Relaxed structures: Pt2Al3 with Ga on 1 of 12 Al sites

The cell and atoms relaxed within their starting symmetry. The learned potential PET-MAD chose the sites of any additives.

The crystal (Al11GaPt8), relaxed in r2SCAN:
{"group": "Cm", "cell": {"a": 10.387, "b": 8.424, "c": 8.955, "beta": 125.44}, "sites": [["Al", "2a", 0.0013, 0.5, 0.9997], ["Al", "2a", 0.1568, 0.5, 0.6673], ["Al", "2a", 0.1571, 0, 0.6671], ["Al", "2a", 0.3434, 0.5, 0.3334], ["Al", "2a", 0.4995, 0.5, 0.9998], ["Al", "4b", 0.0927, 0.2499, 0.8332], ["Al", "4b", 0.2497, 0.2498, 0.5003], ["Al", "4b", 0.4066, 0.2502, 0.1662], ["Ga", "2a", 0.3447, 0, 0.3333], ["Pt", "2a", 0.0833, 0, 0.3334], ["Pt", "2a", 0.0862, 0.5, 0.334], ["Pt", "2a", 0.4168, 0.5, 0.6669], ["Pt", "2a", 0.4169, 0, 0.669], ["Pt", "4b", 0.1654, 0.2515, 0.1653], ["Pt", "4b", 0.3327, 0.2504, 0.833]]}
